Relaxed point defects in MgCdZn2O4 (I-42m)

Each is one defect in a periodic cell, named by the atoms that it adds and removes. Nearby atoms may have rearranged, and its site needn't be the most stable one. Unless it was free, the lattice is the bulk crystal's, which may come from another functional.

One O vacancy (Cd10Mg10O39Zn20, charge +2), relaxed in r2SCAN:
79
Lattice="-4.715 0 9.1932 -9.43 4.715 0 -7.0725 -7.0725 -4.5966" pbc="T T T"
O -12.804 -3.492 -3.402
Zn -11.724 -4.779 -2.277
Zn -9.496 -2.298 -2.286
Zn -11.766 0.026 -2.29
Zn -13.8 -2.619 -2.052
Zn -7.347 -4.378 -2.049
O -8.345 -5.772 -1.223
O -15.196 -3.619 -1.241
O -10.504 -3.631 -1.212
O -5.814 -3.629 -1.222
O -13.064 -1.075 -1.232
O -8.353 -1.09 -1.218
O -3.619 -1.105 -1.198
O -10.503 1.094 -1.204
Mg -9.46 -4.72 0.039
Cd -16.501 -2.365 0.002
Mg -14.155 -0.001 -0.003
Mg -9.412 0.013 0.008
Mg -4.702 -0.011 0.007
Cd -7.046 2.307 -0.013
Cd -11.737 -2.341 0.064
Cd -7.079 -2.299 0.085
Cd -11.799 2.331 0.053
O -10.522 -5.806 1.239
O -13.08 -3.623 1.194
O -8.362 -3.644 1.246
O -15.229 -1.081 1.204
O -10.489 -1.051 1.243
O -13.09 1.067 1.234
O -8.333 1.08 1.236
O -3.603 1.06 1.216
O -10.445 3.688 1.235
O -5.772 -1.062 1.257
Zn -11.814 -4.708 2.254
Zn -18.853 -2.379 2.256
Zn -14.15 -2.353 2.285
Zn -4.712 -2.359 2.322
Zn -9.423 -2.326 2.294
Zn -16.467 0 2.273
Zn -11.795 0.012 2.308
Zn -7.065 0.007 2.323
Zn -2.353 -0.005 2.304
Zn -9.408 2.349 2.291
O -12.902 -5.965 3.329
O -15.442 -3.424 3.334
O -12.868 -1.283 3.347
O -10.701 1.298 3.345
O -10.744 -3.446 3.366
O -17.599 -1.295 3.366
O -8.146 -1.288 3.387
O -15.443 1.279 3.383
O -5.987 1.293 3.382
O -12.85 3.44 3.37
Cd -9.264 -4.537 4.402
Cd -14.195 -4.704 4.557
Mg -16.492 -2.359 4.576
Mg -11.808 -2.343 4.584
Mg -7.046 -2.331 4.62
Cd -14.142 -0.011 4.572
Cd -9.467 -0.01 4.577
Cd -4.716 -0.016 4.593
Mg -11.779 2.348 4.585
Mg -7.087 2.325 4.62
O -12.935 -3.394 5.784
O -8.158 -3.429 5.839
O -15.46 -1.256 5.809
O -10.715 -1.305 5.817
O -12.848 1.25 5.799
O -8.182 1.262 5.807
O -10.703 3.431 5.798
O -5.978 -1.276 5.86
Zn -9.436 -2.332 6.905
Zn -11.779 -0.017 6.89
Zn -7.137 -0.014 6.859
Zn -14.123 2.298 6.851
Zn -9.446 2.346 6.888
O -13.02 3.594 7.942
O -10.49 1.047 7.957
Mg -4.92 -0.213 8.917

One Mg vacancy (Cd10Mg9O40Zn20, charge -2), relaxed in r2SCAN:
79
Lattice="-4.715 0 9.1932 -9.43 4.715 0 -7.0725 -7.0725 -4.5966" pbc="T T T"
O -12.851 -3.445 -3.358
O -15.363 -1.225 -3.193
Zn -11.783 -4.72 -2.293
Zn -7.076 -4.716 -2.3
Zn -14.149 -2.371 -2.284
Zn -9.436 -2.339 -2.319
Zn -11.821 0.017 -2.313
O -8.371 -5.757 -1.198
O -15.174 -3.686 -1.198
O -10.506 -3.61 -1.231
O -5.807 -3.604 -1.179
O -13.039 -1.067 -1.196
O -8.367 -1.064 -1.223
O -3.67 -1.097 -1.236
O -10.525 1.07 -1.242
Cd -16.477 -2.353 -0.08
Mg -9.428 -4.676 -0.005
Cd -11.778 -2.342 0.007
Cd -7.071 -2.316 0.009
Mg -14.131 0.019 -0.003
Mg -9.433 0.028 -0.002
Mg -4.713 0.015 -0.003
Cd -11.689 2.468 0
Cd -7.176 2.471 -0.005
O -10.473 -5.752 1.206
O -13.056 -3.61 1.205
O -8.344 -3.612 1.219
O -15.211 -1.084 1.205
O -10.491 -1.063 1.224
O -5.777 -1.065 1.235
O -13.045 1.105 1.201
O -8.332 1.065 1.235
O -3.642 1.076 1.242
O -10.585 3.556 1.415
Zn -11.78 -4.73 2.31
Zn -18.846 -2.358 2.27
Zn -14.161 -2.387 2.295
Zn -9.431 -2.351 2.299
Zn -4.684 -2.351 2.295
Zn -16.503 -0.015 2.269
Zn -11.793 0.021 2.283
Zn -7.049 0.015 2.314
Zn -2.353 0.002 2.325
Zn -9.418 2.358 2.312
O -12.932 -5.945 3.204
O -12.864 -1.293 3.348
O -15.427 1.267 3.335
O -15.4 -3.464 3.407
O -10.7 -3.422 3.365
O -17.551 -1.287 3.354
O -8.143 -1.28 3.358
O -3.478 -1.28 3.435
O -10.712 1.23 3.403
O -5.966 1.265 3.408
Cd -9.546 -4.856 4.576
Cd -14.045 -4.828 4.597
Mg -16.498 -2.379 4.595
Mg -11.793 -2.364 4.589
Mg -7.104 -2.406 4.562
Cd -14.151 -0.011 4.563
Cd -9.435 -0.032 4.611
Mg -7.055 2.329 4.637
Mg -11.773 2.353 4.601
Cd -4.719 -0.009 4.695
O -8.199 -3.48 5.761
O -12.876 -3.42 5.823
O -15.438 -1.267 5.807
O -10.726 -1.3 5.835
O -6.05 -1.341 5.788
O -12.861 1.229 5.778
O -8.185 1.261 5.811
O -10.646 3.439 5.771
Zn -9.431 -2.401 6.884
Zn -11.778 0.019 6.904
Zn -7.068 -0.03 6.899
Zn -14.153 2.354 6.877
Zn -9.43 2.359 6.912
O -12.989 3.562 7.765
O -10.531 1.1 8

One Mg vacancy (Cd10Mg9O40Zn20, charge -1, atomic moments summing to 0.9 μB), relaxed in r2SCAN:
79
Lattice="-4.715 0 9.1932 -9.43 4.715 0 -7.0725 -7.0725 -4.5966" pbc="T T T"
O -12.86 -3.445 -3.367
O -15.385 -1.25 -3.199
Zn -11.782 -4.719 -2.301
Zn -7.082 -4.712 -2.289
Zn -14.144 -2.381 -2.278
Zn -9.433 -2.343 -2.318
Zn -11.82 0.013 -2.31
O -8.368 -5.765 -1.197
O -15.181 -3.676 -1.188
O -10.508 -3.616 -1.237
O -5.808 -3.615 -1.189
O -13.053 -1.073 -1.206
O -8.364 -1.066 -1.226
O -3.664 -1.092 -1.233
O -10.528 1.078 -1.237
Cd -16.473 -2.344 -0.053
Mg -9.429 -4.677 -0.006
Cd -11.778 -2.345 0.002
Cd -7.075 -2.323 0.011
Mg -14.128 0.021 0.002
Mg -9.435 0.021 -0.004
Mg -4.72 0.016 -0.004
Cd -11.701 2.462 -0.002
Cd -7.165 2.457 -0.007
O -10.48 -5.764 1.2
O -13.05 -3.617 1.216
O -8.348 -3.619 1.226
O -15.205 -1.078 1.219
O -10.498 -1.065 1.225
O -5.78 -1.066 1.234
O -13.034 1.117 1.199
O -8.339 1.075 1.228
O -3.633 1.075 1.232
O -10.562 3.569 1.424
Zn -11.771 -4.727 2.302
Zn -14.147 -2.376 2.302
Zn -9.435 -2.353 2.3
Zn -4.695 -2.353 2.294
Zn -18.838 -2.345 2.256
Zn -16.505 -0.012 2.28
Zn -11.792 0.018 2.284
Zn -7.055 0.014 2.31
Zn -2.362 0.016 2.332
Zn -9.4 2.343 2.333
O -12.919 -5.967 3.196
O -15.424 1.269 3.342
O -15.387 -3.466 3.406
O -10.701 -3.434 3.373
O -17.561 -1.294 3.361
O -12.855 -1.283 3.357
O -8.15 -1.277 3.356
O -3.461 -1.274 3.414
O -10.71 1.25 3.395
O -5.973 1.272 3.397
Cd -14.043 -4.82 4.593
Cd -9.538 -4.847 4.582
Mg -16.491 -2.379 4.597
Mg -11.788 -2.363 4.594
Mg -7.112 -2.406 4.56
Cd -14.152 -0.012 4.571
Cd -9.434 -0.028 4.607
Mg -7.051 2.332 4.637
Mg -11.774 2.36 4.602
Cd -4.727 -0.009 4.668
O -8.206 -3.484 5.768
O -12.871 -3.43 5.821
O -15.437 -1.267 5.813
O -10.721 -1.292 5.835
O -6.049 -1.337 5.781
O -12.862 1.245 5.788
O -8.18 1.264 5.818
O -10.657 3.441 5.79
Zn -9.433 -2.394 6.889
Zn -11.779 0.013 6.904
Zn -7.078 -0.038 6.881
Zn -14.17 2.338 6.857
Zn -9.422 2.36 6.917
O -12.998 3.563 7.748
O -10.536 1.109 7.997

One Cd vacancy (Cd9Mg10O40Zn20, charge -2), relaxed in r2SCAN:
79
Lattice="-4.715 0 9.1932 -9.43 4.715 0 -7.0725 -7.0725 -4.5966" pbc="T T T"
Mg -16.493 -2.36 -4.593
O -12.846 -3.431 -3.362
O -15.409 -1.271 -3.393
Zn -11.787 -4.719 -2.281
Zn -9.428 -2.378 -2.291
Zn -11.78 0 -2.308
Zn -7.08 -4.787 -2.241
Zn -14.203 -2.381 -2.243
O -8.41 -5.744 -1.283
O -15.171 -3.7 -1.284
O -10.518 -3.627 -1.193
O -5.785 -3.628 -1.24
O -13.061 -1.066 -1.246
O -8.351 -1.079 -1.228
O -3.638 -1.076 -1.227
O -10.49 1.078 -1.247
Mg -9.396 -4.754 0.003
Mg -14.182 -4.685 0.003
Cd -11.826 -2.361 0.004
Cd -7.08 -2.378 -0.009
Mg -14.194 -0.051 -0.009
Mg -9.427 0.003 -0.007
Mg -4.72 -0.004 0.004
Cd -11.782 2.346 -0.016
Cd -7.062 2.377 0.005
O -13.066 -3.654 1.243
O -8.366 -3.625 1.235
O -10.513 -1.08 1.206
O -5.812 -1.084 1.217
O -13.076 1.076 1.183
O -8.356 1.076 1.209
O -3.659 1.052 1.243
O -10.522 3.626 1.189
O -10.507 -5.783 1.252
O -15.175 -1.039 1.282
Zn -18.785 -2.374 2.245
Zn -14.225 -2.369 2.249
Zn -16.496 -0.064 2.233
Zn -11.788 -4.712 2.314
Zn -4.726 -2.377 2.281
Zn -9.432 -2.347 2.296
Zn -11.815 -0.006 2.279
Zn -7.077 0.028 2.297
Zn -9.422 2.423 2.339
Zn -2.298 0 2.357
O -10.73 1.269 3.336
O -12.868 -5.991 3.391
O -15.407 -3.469 3.42
O -10.702 -3.424 3.381
O -17.578 -1.272 3.399
O -12.856 -1.303 3.355
O -8.163 -1.258 3.378
O -15.455 1.296 3.363
O -5.985 1.262 3.407
O -12.881 3.411 3.353
Cd -14.162 -0.014 4.526
Cd -9.421 -4.711 4.598
Mg -16.497 -2.363 4.6
Mg -11.789 -2.353 4.598
Mg -7.073 -2.339 4.59
Cd -9.442 0.045 4.59
Cd -4.675 -0.003 4.604
Mg -11.75 2.387 4.586
Cd -14.139 -4.733 4.664
O -12.842 -3.423 5.832
O -8.14 -3.417 5.82
O -15.41 -1.278 5.817
O -10.703 -1.266 5.811
O -5.987 -1.277 5.822
O -12.88 1.254 5.768
O -8.143 1.268 5.836
O -10.762 3.365 5.882
Zn -9.435 -2.35 6.893
Zn -11.792 0.022 6.886
Zn -7.062 0.007 6.899
Zn -14.105 2.36 6.875
Zn -9.44 2.413 6.859
O -10.513 1.063 7.978
O -13.07 3.642 7.968

One Cd vacancy (Cd9Mg10O40Zn20, charge -1, atomic moments summing to 0.9 μB), relaxed in r2SCAN:
79
Lattice="-4.715 0 9.1932 -9.43 4.715 0 -7.0725 -7.0725 -4.5966" pbc="T T T"
O -12.853 -3.43 -3.357
O -15.416 -1.277 -3.393
Zn -7.08 -4.78 -2.255
Zn -11.784 -4.716 -2.284
Zn -14.188 -2.366 -2.267
Zn -9.42 -2.372 -2.286
Zn -11.779 0 -2.306
O -8.407 -5.763 -1.286
O -15.18 -3.681 -1.289
O -10.498 -3.644 -1.2
O -5.794 -3.638 -1.24
O -13.057 -1.079 -1.243
O -8.347 -1.071 -1.224
O -3.641 -1.077 -1.228
O -10.492 1.083 -1.243
Mg -9.396 -4.756 0.018
Mg -14.182 -4.68 0.017
Cd -11.803 -2.366 -0.001
Cd -7.076 -2.373 -0.007
Mg -14.186 -0.049 -0.021
Mg -9.427 0.009 -0.002
Mg -4.718 -0.002 0.002
Cd -11.795 2.34 -0.014
Cd -7.064 2.373 0.005
O -10.512 -5.794 1.245
O -13.064 -3.642 1.24
O -8.352 -3.635 1.236
O -10.509 -1.08 1.21
O -5.81 -1.078 1.221
O -13.086 1.061 1.195
O -8.36 1.09 1.222
O -3.654 1.061 1.242
O -10.524 3.625 1.19
O -15.174 -1.054 1.284
Zn -16.495 -0.06 2.246
Zn -11.788 -4.713 2.311
Zn -18.808 -2.364 2.264
Zn -14.197 -2.369 2.272
Zn -9.428 -2.353 2.294
Zn -4.728 -2.375 2.282
Zn -11.807 -0.01 2.284
Zn -7.078 0.022 2.3
Zn -2.319 -0.006 2.331
Zn -9.429 2.413 2.326
O -10.723 1.274 3.338
O -12.871 -5.994 3.38
O -15.415 -3.46 3.411
O -10.705 -3.426 3.376
O -17.578 -1.276 3.393
O -12.864 -1.297 3.367
O -8.158 -1.265 3.374
O -3.455 -1.293 3.35
O -15.446 1.275 3.361
O -6.004 1.288 3.396
Cd -14.14 -4.729 4.64
Cd -9.425 -4.71 4.596
Mg -16.495 -2.357 4.605
Mg -11.79 -2.361 4.601
Mg -7.074 -2.352 4.587
Cd -14.146 -0.001 4.564
Cd -9.441 0.028 4.589
Cd -4.7 0.005 4.593
Mg -11.753 2.393 4.57
O -12.846 -3.439 5.837
O -8.143 -3.425 5.822
O -15.405 -1.28 5.825
O -10.708 -1.27 5.814
O -5.991 -1.278 5.813
O -12.856 1.281 5.785
O -8.153 1.274 5.832
O -10.759 3.38 5.885
Zn -9.437 -2.355 6.894
Zn -11.786 0.016 6.889
Zn -7.068 0.003 6.893
Zn -14.119 2.366 6.878
Zn -9.436 2.4 6.868
O -10.507 1.077 7.972
O -13.063 3.642 7.963
Mg -14.142 4.712 9.189

One Zn vacancy (Cd10Mg10O40Zn19, charge -2), relaxed in r2SCAN:
79
Lattice="-4.715 0 9.1932 -9.43 4.715 0 -7.0725 -7.0725 -4.5966" pbc="T T T"
O -15.23 -1.56 -3.519
O -12.783 -3.503 -3.358
Zn -11.731 -4.755 -2.275
Zn -14.081 -2.399 -2.281
Zn -9.489 -2.315 -2.285
Zn -11.842 0.031 -2.297
O -15.188 -3.666 -1.196
O -10.531 -3.616 -1.18
O -13.034 -1.103 -1.188
O -8.379 -1.031 -1.215
O -10.53 1.088 -1.225
O -8.623 -6.012 -1.074
O -5.551 -3.473 -1.1
Cd -7.098 -2.446 -0.145
Cd -16.506 -2.303 -0.093
Mg -14.105 -4.719 0.018
Mg -9.457 -4.728 0.021
Mg -14.136 -0.021 0.012
Mg -9.425 0.044 0.009
Mg -4.745 -0.012 -0.032
Cd -11.873 2.349 -0.037
Cd -7.068 2.425 -0.012
Mg -9.428 4.663 -0.018
Cd -11.771 -2.341 0.068
O -8.356 -3.637 1.216
O -15.22 -1.106 1.232
O -10.462 -1.052 1.242
O -5.832 -1.102 1.176
O -3.664 1.021 1.21
O -8.325 1.11 1.219
O -10.529 3.571 1.182
O -10.546 -5.766 1.293
O -13.057 -3.638 1.259
O -13.043 1.045 1.25
Zn -4.774 -2.396 2.24
Zn -18.849 -2.356 2.294
Zn -14.16 -2.375 2.341
Zn -9.398 -2.36 2.302
Zn -2.387 -0.083 2.274
Zn -16.531 -0.034 2.289
Zn -11.747 0.027 2.312
Zn -7.039 0.007 2.263
Zn -9.405 2.388 2.295
Zn -11.79 -4.693 2.376
O -12.836 -1.256 3.322
O -12.864 -5.988 3.408
O -15.418 -3.464 3.401
O -10.681 -3.401 3.396
O -17.592 -1.282 3.38
O -8.126 -1.258 3.356
O -15.448 1.246 3.356
O -10.673 1.303 3.381
O -5.97 1.254 3.394
O -12.931 3.335 3.352
Mg -16.506 -2.364 4.6
Mg -7.058 -2.352 4.566
Mg -11.783 -2.319 4.6
Cd -14.156 -0.053 4.569
Cd -9.386 0.026 4.59
Cd -4.631 -0.002 4.594
Mg -11.784 2.359 4.593
Cd -14.081 -4.721 4.737
Cd -9.504 -4.735 4.7
O -13.041 -3.183 5.699
O -8.142 -3.398 5.786
O -5.99 -1.262 5.785
O -15.5 -1.222 5.82
O -10.691 -1.218 5.795
O -12.882 1.254 5.779
O -8.129 1.3 5.825
O -10.699 3.427 5.819
Zn -14.172 2.326 6.846
Zn -9.419 -2.313 6.87
Zn -11.803 0.007 6.887
Zn -7.028 0.038 6.888
Zn -9.422 2.372 6.904
O -8.319 -1.005 7.933
O -13.096 3.589 7.891
O -10.533 1.091 7.959

One Zn vacancy (Cd10Mg10O40Zn19, charge -1, atomic moments summing to 0.9 μB), relaxed in r2SCAN:
79
Lattice="-4.715 0 9.1932 -9.43 4.715 0 -7.0725 -7.0725 -4.5966" pbc="T T T"
O -15.224 -1.526 -3.504
O -12.8 -3.493 -3.363
Zn -11.746 -4.75 -2.276
Zn -14.074 -2.407 -2.277
Zn -9.494 -2.314 -2.285
Zn -11.831 0.029 -2.295
O -15.193 -3.66 -1.208
O -10.528 -3.62 -1.193
O -13.042 -1.1 -1.198
O -8.377 -1.043 -1.222
O -10.528 1.084 -1.22
O -8.602 -6.006 -1.087
O -5.555 -3.466 -1.096
Cd -7.101 -2.426 -0.12
Cd -16.495 -2.323 -0.07
Mg -14.114 -4.721 0.012
Mg -9.459 -4.719 0.02
Mg -14.127 -0.025 0.021
Mg -9.426 0.031 0.008
Mg -4.741 -0.013 -0.032
Cd -11.847 2.349 -0.018
Cd -7.066 2.396 -0.016
Mg -9.437 4.674 -0.014
Cd -11.773 -2.344 0.061
O -13.061 -3.637 1.249
O -8.353 -3.638 1.213
O -15.223 -1.101 1.23
O -10.472 -1.059 1.241
O -5.825 -1.107 1.179
O -3.666 1.031 1.211
O -8.33 1.101 1.218
O -10.524 3.594 1.201
O -10.536 -5.774 1.278
O -13.047 1.054 1.253
Zn -18.85 -2.358 2.293
Zn -14.156 -2.372 2.33
Zn -9.402 -2.359 2.3
Zn -4.767 -2.392 2.256
Zn -2.402 -0.075 2.272
Zn -16.524 -0.026 2.29
Zn -11.755 0.017 2.314
Zn -7.047 0.003 2.267
Zn -9.41 2.374 2.295
Zn -11.789 -4.695 2.351
O -12.845 -1.264 3.336
O -12.861 -5.983 3.401
O -15.424 -3.456 3.391
O -10.688 -3.41 3.388
O -17.591 -1.281 3.379
O -8.129 -1.263 3.357
O -15.445 1.251 3.361
O -10.684 1.298 3.379
O -5.976 1.256 3.385
O -12.924 3.361 3.353
Mg -16.503 -2.362 4.598
Mg -11.777 -2.326 4.598
Mg -7.057 -2.349 4.573
Cd -14.152 -0.036 4.574
Cd -9.396 0.019 4.589
Cd -4.659 -0.001 4.603
Mg -11.787 2.359 4.592
Cd -14.111 -4.725 4.69
Cd -9.472 -4.717 4.659
O -13.051 -3.209 5.7
O -8.141 -3.404 5.794
O -5.989 -1.27 5.802
O -15.487 -1.229 5.822
O -10.691 -1.238 5.806
O -12.879 1.263 5.791
O -8.133 1.294 5.823
O -10.702 3.435 5.813
Zn -9.398 -2.31 6.873
Zn -11.8 0.004 6.884
Zn -7.032 0.033 6.886
Zn -14.163 2.33 6.868
Zn -9.424 2.369 6.893
O -8.314 -1.02 7.943
O -13.084 3.605 7.916
O -10.523 1.085 7.952

One interstitial O atom (Cd10Mg10O41Zn20, charge -2), relaxed in r2SCAN:
81
Lattice="-4.715 0 9.1932 -9.43 4.715 0 -7.0725 -7.0725 -4.5966" pbc="T T T"
O -12.918 -3.555 -3.505
O -15.536 -1.326 -3.436
Zn -14.291 -2.553 -2.449
Zn -11.825 -4.693 -2.316
Zn -7.017 -4.717 -2.289
Zn -9.429 -2.362 -2.278
Zn -11.756 -0.034 -2.106
O -13.298 -1.311 -1.46
O -10.256 1.263 -1.434
O -8.346 -5.776 -1.239
O -15.341 -3.73 -1.249
O -10.529 -3.651 -1.229
O -5.752 -3.658 -1.194
O -8.392 -1.083 -1.181
O -3.643 -1.059 -1.201
Cd -7.21 2.252 -0.08
Mg -9.392 -4.671 -0.005
Cd -16.424 -2.279 -0.029
Cd -11.807 -2.293 -0.007
Cd -7.044 -2.349 0.012
Mg -13.899 -0.007 -0.023
O -11.79 -0.031 -0.004
Mg -9.691 -0.049 0.007
Mg -4.73 0.011 0.019
Cd -11.814 2.232 -0.04
O -10.461 -5.723 1.237
O -13.054 -3.672 1.217
O -8.22 -3.724 1.24
O -15.103 -1.083 1.204
O -8.477 1.038 1.191
O -3.644 1.101 1.221
O -10.568 3.635 1.153
O -5.879 -0.975 1.253
O -10.302 -1.348 1.438
O -13.316 1.287 1.411
Zn -11.825 -0.033 2.099
Zn -9.539 2.331 2.234
Zn -11.75 -4.678 2.334
Zn -14.104 -2.381 2.305
Zn -18.763 -2.274 2.274
Zn -16.34 -0.01 2.323
Zn -7.205 0.026 2.315
Zn -2.349 0.017 2.27
Zn -9.27 -2.541 2.448
Zn -4.844 -2.196 2.442
O -12.904 -5.962 3.336
O -10.786 1.249 3.298
O -6.065 1.326 3.337
O -15.414 -3.445 3.373
O -17.496 -1.252 3.392
O -12.835 -1.303 3.367
O -3.444 -1.148 3.435
O -10.639 -3.557 3.514
O -8.098 -1.294 3.498
O -15.448 1.293 3.513
Cd -9.51 0.004 4.535
Mg -11.75 2.409 4.527
Cd -14.126 -4.7 4.621
Mg -16.494 -2.384 4.621
Mg -11.75 -2.375 4.593
Cd -14.103 -0.02 4.626
Cd -4.727 0.164 4.593
Mg -7.121 2.373 4.595
Mg -7.049 -2.351 4.746
Cd -9.329 -4.806 4.765
O -12.755 1.295 5.744
O -12.845 -3.426 5.841
O -15.425 -1.296 5.848
O -10.719 -1.283 5.842
O -5.961 -1.145 5.801
O -8.209 1.278 5.794
O -10.663 3.485 5.775
O -8.119 -3.441 5.945
Zn -13.999 2.5 6.744
Zn -9.439 -2.343 6.927
Zn -11.84 -0.019 6.911
Zn -7.123 0.027 6.89
Zn -9.454 2.37 6.893
O -10.515 1.062 7.947
O -12.984 3.742 7.916
Mg -4.774 -0.023 9.105

One interstitial O atom (Cd10Mg10O41Zn20, charge -1, atomic moments summing to 0.9 μB), loosely relaxed in r2SCAN:
81
Lattice="-4.715 0 9.1932 -9.43 4.715 0 -7.0725 -7.0725 -4.5966" pbc="T T T"
O -12.9 -3.539 -3.483
O -15.495 -1.319 -3.408
Zn -14.261 -2.545 -2.447
Zn -11.808 -4.707 -2.316
Zn -7.029 -4.712 -2.288
Zn -9.431 -2.362 -2.285
Zn -11.758 -0.007 -2.165
O -13.24 -1.28 -1.461
O -10.321 1.231 -1.387
O -8.34 -5.778 -1.235
O -15.301 -3.701 -1.239
O -10.528 -3.646 -1.227
O -5.757 -3.648 -1.198
O -8.398 -1.074 -1.19
O -3.636 -1.07 -1.206
Cd -7.175 2.26 -0.069
Mg -9.397 -4.682 -0.006
Cd -16.449 -2.3 -0.014
Cd -11.802 -2.319 -0.005
Cd -7.058 -2.341 -0.002
Mg -13.983 -0.003 -0.018
O -11.966 -0.012 -0.002
Mg -9.64 -0.035 0.007
Mg -4.72 0.007 0.011
Cd -11.801 2.282 -0.03
O -10.464 -5.738 1.238
O -13.053 -3.66 1.216
O -8.249 -3.695 1.229
O -15.129 -1.079 1.204
O -5.849 -1.008 1.244
O -8.454 1.044 1.2
O -3.636 1.09 1.221
O -10.545 3.634 1.174
O -10.356 -1.293 1.392
O -13.247 1.255 1.434
Zn -11.801 -0.042 2.167
Zn -11.756 -4.69 2.327
Zn -14.116 -2.376 2.303
Zn -18.783 -2.299 2.278
Zn -16.384 -0.008 2.309
Zn -7.169 0.02 2.309
Zn -2.341 0.018 2.278
Zn -9.505 2.339 2.261
Zn -9.303 -2.501 2.412
Zn -4.818 -2.194 2.445
O -12.89 -5.972 3.345
O -10.761 1.252 3.317
O -6.045 1.313 3.342
O -15.413 -3.441 3.372
O -17.512 -1.257 3.382
O -12.839 -1.3 3.367
O -3.434 -1.168 3.429
O -10.654 -3.526 3.478
O -8.11 -1.291 3.463
O -15.431 1.295 3.464
Mg -11.757 2.393 4.547
Cd -14.129 -4.703 4.613
Mg -16.494 -2.376 4.613
Mg -11.759 -2.375 4.597
Cd -14.113 -0.02 4.614
Cd -9.486 0.001 4.561
Cd -4.723 0.136 4.606
Mg -7.104 2.364 4.598
Cd -9.351 -4.78 4.716
Mg -7.051 -2.35 4.702
O -12.85 -3.43 5.84
O -15.428 -1.285 5.846
O -10.718 -1.286 5.839
O -5.965 -1.179 5.804
O -12.789 1.29 5.76
O -8.191 1.278 5.804
O -10.67 3.466 5.789
O -8.121 -3.439 5.91
Zn -14.028 2.47 6.782
Zn -9.434 -2.346 6.914
Zn -11.831 -0.017 6.903
Zn -7.107 0.02 6.89
Zn -9.445 2.364 6.899
O -10.511 1.055 7.947
O -12.999 3.716 7.933
Mg -4.754 -0.013 9.129

One interstitial Mg atom (Cd10Mg11O40Zn20, charge +2), loosely relaxed in r2SCAN:
81
Lattice="-4.715 0 9.1932 -9.43 4.715 0 -7.0725 -7.0725 -4.5966" pbc="T T T"
O -12.889 -3.426 -3.365
O -15.465 -1.314 -3.352
Zn -11.821 -4.69 -2.297
Zn -7.037 -4.704 -2.278
Zn -9.423 -2.4 -2.29
Zn -14.117 -2.304 -2.295
Zn -11.779 -0.087 -2.344
O -10.431 0.993 -1.302
O -8.308 -5.768 -1.165
O -10.498 -3.681 -1.224
O -15.185 -3.573 -1.183
O -5.762 -3.624 -1.209
O -13.044 -1.063 -1.188
O -8.346 -1.114 -1.233
Cd -11.808 2.37 -0.588
Mg -14.11 -4.691 0.008
Mg -9.43 -4.71 0.045
Cd -11.771 -2.398 -0.022
Cd -7.102 -2.39 -0.013
Mg -14.095 0.046 0.023
Mg -9.397 -0.032 -0.008
Mg -4.748 0.028 -0.015
Mg -0.045 -0.018 0.012
Cd -7.053 2.38 -0.037
Cd -16.462 -2.319 0.078
O -10.522 -5.815 1.225
O -13.045 -3.636 1.246
O -10.459 -1.124 1.211
O -5.819 -1.065 1.198
O -8.329 1.07 1.201
O -3.671 1.11 1.199
O -12.96 1.195 1.204
O -10.618 3.556 1.199
O -8.334 -3.654 1.256
O -15.166 -1.017 1.258
Mg -11.787 2.374 2.114
Zn -11.776 -4.723 2.319
Zn -14.157 -2.377 2.287
Zn -9.399 -2.397 2.334
Zn -4.966 -2.37 2.307
Zn -18.883 -2.328 2.35
Zn -11.761 -0.244 2.294
Zn -16.518 -0.036 2.327
Zn -7.077 -0.001 2.313
Zn -2.358 0.268 2.302
Zn -9.174 2.395 2.289
O -10.742 1.339 3.323
O -12.828 3.397 3.34
O -12.885 -6.001 3.377
O -15.432 -3.431 3.363
O -10.703 -3.447 3.389
O -17.598 -1.273 3.411
O -12.89 -1.308 3.394
O -8.144 -1.275 3.388
O -15.462 1.249 3.438
O -5.997 1.27 3.375
Cd -14.142 -4.681 4.572
Cd -9.45 -4.725 4.642
Mg -16.511 -2.377 4.594
Mg -11.805 -2.395 4.603
Mg -7.104 -2.36 4.646
Cd -14.149 -0.028 4.637
Cd -9.438 0.008 4.58
Cd -4.722 -0.004 4.598
Mg -11.762 2.376 4.755
O -12.851 -3.469 5.839
O -15.411 -1.34 5.816
O -10.743 -1.255 5.765
O -5.998 -1.277 5.844
O -12.857 1.251 5.83
O -8.184 1.323 5.763
O -8.154 -3.442 5.882
O -10.696 3.49 5.876
Zn -9.517 -2.346 6.833
Zn -7.078 0.097 6.822
Zn -11.792 -0.031 6.915
Zn -14.094 2.363 6.862
Zn -9.425 2.362 6.91
O -8.445 -0.974 7.854
O -10.529 1.088 7.945
O -13.101 3.636 7.985
